Relaxed structures: R-3m Sb2Te2Se(0001) on Ibam Ba2ZnSb2(010)

10 cells of Sb2Te2Se(0001) on 3 of Ba2ZnSb2(010), with [10-10] along [100]; the film is strained by −0.4% and −0.9% in the plane and +0.9% along its normal. The learned potential PET-MAD placed the film on the substrate, for up to three pairs of terminations. DFT then relaxed up to 6 Å on each side of the interface, with the rest of the substrate held and the rest of the film rigid, and the same atoms of each slab alone.

The interface (48 Ba, 108 Sb, 30 Se, 60 Te and 24 Zn atoms), relaxed in r2SCAN+rVV10:
270
Lattice="0 7.2047 0 -20.9052 0 0 0 0 69.12" pbc="T T F"
Ba -17.415 1.533 6.7
Ba -10.447 1.533 6.7
Ba -3.479 1.533 6.7
Ba -20.902 5.69 6.699
Ba -13.934 5.69 6.699
Ba -6.965 5.69 6.699
Sb -20.901 2.134 7.045
Sb -13.932 2.134 7.045
Sb -6.964 2.134 7.045
Sb -17.417 5.096 7.045
Sb -10.448 5.096 7.045
Sb -3.48 5.096 7.045
Zn -19.158 3.612 8.616
Zn -15.676 3.614 8.617
Zn -12.19 3.612 8.616
Zn -8.707 3.614 8.617
Zn -5.222 3.612 8.616
Zn -1.739 3.614 8.617
Sb -17.415 2.128 10.134
Sb -10.446 2.128 10.134
Sb -3.478 2.128 10.134
Sb -20.9 5.089 10.135
Sb -13.931 5.089 10.135
Sb -6.963 5.089 10.135
Ba -20.899 1.453 10.544
Ba -13.93 1.453 10.544
Ba -6.962 1.453 10.544
Ba -17.419 5.762 10.547
Ba -10.451 5.762 10.547
Ba -3.482 5.762 10.547
Ba -17.421 2.139 13.715
Ba -10.453 2.139 13.715
Ba -3.484 2.139 13.715
Ba -13.937 5.066 13.715
Ba -6.968 5.066 13.715
Ba 0 5.066 13.715
Sb -13.937 1.48 14.089
Sb -6.968 1.48 14.089
Sb 0 1.48 14.089
Sb -17.421 5.725 14.089
Sb -10.453 5.725 14.089
Sb -3.484 5.725 14.089
Zn -19.163 0 15.654
Zn -15.679 0 15.654
Zn -12.195 0 15.654
Zn -8.71 0 15.654
Zn -5.226 0 15.654
Zn -1.742 0 15.654
Sb -17.421 1.48 17.219
Sb -10.453 1.48 17.219
Sb -3.484 1.48 17.219
Sb -13.937 5.725 17.219
Sb -6.968 5.725 17.219
Sb 0 5.725 17.219
Ba -13.937 2.139 17.593
Ba -6.968 2.139 17.593
Ba 0 2.139 17.593
Ba -17.421 5.066 17.593
Ba -10.453 5.066 17.593
Ba -3.484 5.066 17.593
Ba -17.421 1.464 20.802
Ba -10.453 1.464 20.802
Ba -3.484 1.464 20.802
Ba -13.937 5.741 20.802
Ba -6.968 5.741 20.802
Ba 0 5.741 20.802
Sb -13.937 2.123 21.175
Sb -6.968 2.123 21.175
Sb 0 2.123 21.175
Sb -17.421 5.082 21.175
Sb -10.453 5.082 21.175
Sb -3.484 5.082 21.175
Zn -19.163 3.602 22.741
Zn -15.679 3.602 22.741
Zn -12.195 3.602 22.741
Zn -8.71 3.602 22.741
Zn -5.226 3.602 22.741
Zn -1.742 3.602 22.741
Sb -17.421 2.123 24.306
Sb -10.453 2.123 24.306
Sb -3.484 2.123 24.306
Sb -13.937 5.082 24.306
Sb -6.968 5.082 24.306
Sb 0 5.082 24.306
Ba -13.937 1.464 24.68
Ba -6.968 1.464 24.68
Ba 0 1.464 24.68
Ba -17.421 5.741 24.68
Ba -10.453 5.741 24.68
Ba -3.484 5.741 24.68
Ba -17.417 2.125 27.892
Ba -10.467 2.136 27.891
Ba -3.48 2.143 27.889
Ba -20.895 5.049 27.892
Ba -6.975 5.04 27.885
Ba -13.945 5.056 27.899
Sb -6.975 1.466 28.247
Sb -3.48 5.716 28.241
Sb -20.895 1.468 28.267
Sb -13.945 1.472 28.286
Sb -17.418 5.702 28.29
Sb -10.466 5.712 28.263
Zn -19.155 7.19 29.837
Zn -12.205 7.197 29.836
Zn -8.72 7.192 29.797
Zn -5.226 7.193 29.781
Zn -1.739 7.194 29.802
Zn -15.682 7.192 29.854
Sb -3.486 1.489 31.348
Sb -6.966 5.683 31.333
Sb -17.421 1.504 31.354
Sb -10.456 1.495 31.353
Sb -13.935 5.686 31.373
Sb -0.01 5.686 31.355
Ba -6.956 1.995 31.776
Ba -13.922 2.1 31.83
Ba -0.031 2.054 31.796
Ba -17.441 5.088 31.84
Ba -10.42 5.138 31.792
Ba -3.504 5.173 31.762
Te -5.217 0.036 34.717
Te -1.003 0.008 34.742
Te -17.747 0.072 34.733
Te -9.346 0.055 34.716
Te -15.652 3.632 34.801
Te -11.494 3.594 34.836
Te -19.782 3.667 34.805
Te -7.307 3.684 34.847
Te -13.557 7.197 34.754
Te -3.083 3.584 34.867
Sb -19.812 6.092 36.512
Sb -15.663 6.06 36.528
Sb -7.286 6.123 36.492
Sb -13.561 2.337 36.633
Sb -9.377 2.443 36.576
Sb -5.201 2.407 36.587
Sb -0.997 2.359 36.612
Sb -17.732 2.471 36.55
Sb -11.452 6.028 36.553
Sb -3.106 6.016 36.582
Se -11.489 1.26 38.342
Se -3.086 1.277 38.327
Se -17.727 4.825 38.32
Se -9.402 4.823 38.333
Se -5.155 4.835 38.349
Se -13.539 4.879 38.347
Se -19.828 1.25 38.357
Se -15.632 1.245 38.355
Se -7.285 1.266 38.358
Se -1.047 4.862 38.353
Sb -17.736 0.062 40.163
Sb -13.555 0.062 40.163
Sb -9.374 0.062 40.163
Sb -5.193 0.062 40.163
Sb -1.012 0.062 40.163
Sb -19.826 3.664 40.163
Sb -15.645 3.664 40.163
Sb -11.464 3.664 40.163
Sb -7.283 3.664 40.163
Sb -3.102 3.664 40.163
Te -17.736 2.468 41.909
Te -13.555 2.468 41.909
Te -9.374 2.468 41.909
Te -5.193 2.468 41.909
Te -1.012 2.468 41.909
Te -19.826 6.071 41.909
Te -15.646 6.071 41.909
Te -11.464 6.071 41.909
Te -7.283 6.071 41.909
Te -3.102 6.071 41.909
Te -19.827 1.251 45.055
Te -15.646 1.251 45.055
Te -11.465 1.251 45.055
Te -7.284 1.251 45.055
Te -3.103 1.251 45.055
Te -17.736 4.853 45.055
Te -13.555 4.853 45.055
Te -9.374 4.853 45.055
Te -5.193 4.853 45.055
Te -1.012 4.853 45.055
Sb -17.736 0.055 46.801
Sb -13.555 0.055 46.801
Sb -9.374 0.055 46.801
Sb -5.193 0.055 46.801
Sb -1.012 0.055 46.801
Sb -19.827 3.657 46.801
Sb -15.646 3.657 46.801
Sb -11.464 3.657 46.801
Sb -7.284 3.657 46.801
Sb -3.102 3.657 46.801
Se -17.736 2.46 48.6
Se -13.555 2.46 48.6
Se -9.374 2.46 48.6
Se -5.193 2.46 48.6
Se -1.012 2.46 48.6
Se -19.827 6.062 48.6
Se -15.646 6.062 48.6
Se -11.465 6.062 48.6
Se -7.284 6.062 48.6
Se -3.103 6.062 48.6
Sb -19.826 1.263 50.396
Sb -15.645 1.263 50.396
Sb -11.464 1.263 50.396
Sb -7.283 1.263 50.396
Sb -3.102 1.263 50.396
Sb -17.736 4.865 50.396
Sb -13.555 4.865 50.396
Sb -9.374 4.865 50.396
Sb -5.193 4.865 50.396
Sb -1.012 4.865 50.396
Te -17.736 0.067 52.142
Te -13.555 0.067 52.142
Te -9.374 0.067 52.142
Te -5.193 0.067 52.142
Te -1.012 0.067 52.142
Te -19.826 3.669 52.142
Te -15.646 3.669 52.142
Te -11.464 3.669 52.142
Te -7.283 3.669 52.142
Te -3.102 3.669 52.142
Te -17.736 2.452 55.289
Te -13.555 2.452 55.289
Te -9.374 2.452 55.289
Te -5.193 2.452 55.289
Te -1.012 2.452 55.289
Te -19.827 6.054 55.289
Te -15.646 6.054 55.289
Te -11.465 6.054 55.289
Te -7.284 6.054 55.289
Te -3.103 6.054 55.289
Sb -19.827 1.256 57.035
Sb -15.646 1.256 57.035
Sb -11.464 1.256 57.035
Sb -7.284 1.256 57.035
Sb -3.102 1.256 57.035
Sb -17.736 4.858 57.035
Sb -13.555 4.858 57.035
Sb -9.374 4.858 57.035
Sb -5.193 4.858 57.035
Sb -1.012 4.858 57.035
Se -17.73 0.062 58.842
Se -13.55 0.062 58.842
Se -9.368 0.062 58.842
Se -5.187 0.062 58.842
Se -1.006 0.062 58.842
Se -19.821 3.664 58.842
Se -15.64 3.664 58.842
Se -11.459 3.664 58.842
Se -7.278 3.664 58.842
Se -3.097 3.664 58.842
Sb -17.732 2.467 60.651
Sb -13.551 2.467 60.651
Sb -9.37 2.467 60.651
Sb -5.189 2.467 60.651
Sb -1.008 2.467 60.651
Sb -19.823 6.069 60.651
Sb -15.642 6.069 60.651
Sb -11.461 6.069 60.651
Sb -7.279 6.069 60.651
Sb -3.099 6.069 60.651
Te -19.822 1.268 62.386
Te -15.64 1.268 62.386
Te -11.459 1.268 62.386
Te -7.278 1.268 62.386
Te -3.097 1.268 62.386
Te -17.731 4.87 62.386
Te -13.55 4.87 62.386
Te -9.369 4.87 62.386
Te -5.188 4.87 62.386
Te -1.007 4.87 62.386

The strained slab of R-3m Sb2Te2Se(0001) alone (60 Sb, 30 Se and 60 Te atoms), relaxed in r2SCAN+rVV10:
150
Lattice="0 7.2047 0 -20.9052 0 0 0 0 40.96" pbc="T T F"
Te -17.737 0.03 6.692
Te -13.556 0.03 6.692
Te -9.375 0.03 6.692
Te -5.194 0.03 6.692
Te -1.013 0.03 6.692
Te -19.828 3.632 6.692
Te -15.647 3.632 6.692
Te -11.466 3.632 6.692
Te -7.285 3.632 6.692
Te -3.103 3.632 6.692
Sb -17.738 2.438 8.429
Sb -13.557 2.438 8.429
Sb -9.376 2.438 8.429
Sb -5.195 2.438 8.429
Sb -1.014 2.438 8.429
Sb -19.828 6.04 8.429
Sb -15.648 6.04 8.429
Sb -11.466 6.04 8.429
Sb -7.285 6.04 8.429
Sb -3.104 6.04 8.429
Se -19.825 1.24 10.239
Se -15.644 1.24 10.239
Se -11.463 1.24 10.239
Se -7.282 1.24 10.239
Se -3.101 1.24 10.239
Se -17.734 4.842 10.239
Se -13.553 4.842 10.239
Se -9.372 4.842 10.239
Se -5.191 4.842 10.239
Se -1.01 4.842 10.239
Sb -17.738 0.04 12.044
Sb -13.557 0.04 12.044
Sb -9.376 0.04 12.044
Sb -5.195 0.04 12.044
Sb -1.014 0.04 12.044
Sb -19.828 3.643 12.044
Sb -15.647 3.643 12.044
Sb -11.466 3.643 12.044
Sb -7.285 3.643 12.044
Sb -3.104 3.643 12.044
Te -17.738 2.447 13.79
Te -13.557 2.447 13.79
Te -9.376 2.447 13.79
Te -5.195 2.447 13.79
Te -1.014 2.447 13.79
Te -19.829 6.049 13.79
Te -15.648 6.049 13.79
Te -11.467 6.049 13.79
Te -7.285 6.049 13.79
Te -3.104 6.049 13.79
Te -19.829 1.229 16.937
Te -15.648 1.229 16.937
Te -11.467 1.229 16.937
Te -7.286 1.229 16.937
Te -3.105 1.229 16.937
Te -17.738 4.831 16.937
Te -13.557 4.831 16.937
Te -9.376 4.831 16.937
Te -5.195 4.831 16.937
Te -1.014 4.831 16.937
Sb -17.738 0.033 18.683
Sb -13.557 0.033 18.683
Sb -9.376 0.033 18.683
Sb -5.195 0.033 18.683
Sb -1.014 0.033 18.683
Sb -19.829 3.635 18.683
Sb -15.648 3.635 18.683
Sb -11.467 3.635 18.683
Sb -7.286 3.635 18.683
Sb -3.104 3.635 18.683
Se -17.738 2.438 20.481
Se -13.557 2.438 20.481
Se -9.376 2.438 20.481
Se -5.195 2.438 20.481
Se -1.014 2.438 20.481
Se -19.829 6.041 20.481
Se -15.648 6.041 20.481
Se -11.467 6.041 20.481
Se -7.286 6.041 20.481
Se -3.105 6.041 20.481
Sb -19.828 1.241 22.278
Sb -15.647 1.241 22.278
Sb -11.466 1.241 22.278
Sb -7.285 1.241 22.278
Sb -3.104 1.241 22.278
Sb -17.738 4.844 22.278
Sb -13.557 4.844 22.278
Sb -9.376 4.844 22.278
Sb -5.195 4.844 22.278
Sb -1.014 4.844 22.278
Te -17.738 0.045 24.024
Te -13.557 0.045 24.024
Te -9.376 0.045 24.024
Te -5.195 0.045 24.024
Te -1.014 0.045 24.024
Te -19.829 3.647 24.024
Te -15.648 3.647 24.024
Te -11.467 3.647 24.024
Te -7.285 3.647 24.024
Te -3.104 3.647 24.024
Te -17.738 2.43 27.17
Te -13.557 2.43 27.17
Te -9.376 2.43 27.17
Te -5.195 2.43 27.17
Te -1.014 2.43 27.17
Te -19.829 6.032 27.17
Te -15.648 6.032 27.17
Te -11.467 6.032 27.17
Te -7.286 6.032 27.17
Te -3.105 6.032 27.17
Sb -19.829 1.234 28.917
Sb -15.648 1.234 28.917
Sb -11.467 1.234 28.917
Sb -7.286 1.234 28.917
Sb -3.104 1.234 28.917
Sb -17.738 4.836 28.917
Sb -13.557 4.836 28.917
Sb -9.376 4.836 28.917
Sb -5.195 4.836 28.917
Sb -1.014 4.836 28.917
Se -17.733 0.04 30.723
Se -13.552 0.04 30.723
Se -9.37 0.04 30.723
Se -5.189 0.04 30.723
Se -1.008 0.04 30.723
Se -19.823 3.642 30.723
Se -15.642 3.642 30.723
Se -11.461 3.642 30.723
Se -7.28 3.642 30.723
Se -3.099 3.642 30.723
Sb -17.734 2.445 32.532
Sb -13.553 2.445 32.532
Sb -9.372 2.445 32.532
Sb -5.191 2.445 32.532
Sb -1.01 2.445 32.532
Sb -19.825 6.048 32.532
Sb -15.644 6.048 32.532
Sb -11.463 6.048 32.532
Sb -7.282 6.048 32.532
Sb -3.101 6.048 32.532
Te -19.824 1.246 34.268
Te -15.643 1.246 34.268
Te -11.461 1.246 34.268
Te -7.28 1.246 34.268
Te -3.099 1.246 34.268
Te -17.733 4.849 34.268
Te -13.552 4.849 34.268
Te -9.371 4.849 34.268
Te -5.19 4.849 34.268
Te -1.009 4.849 34.268
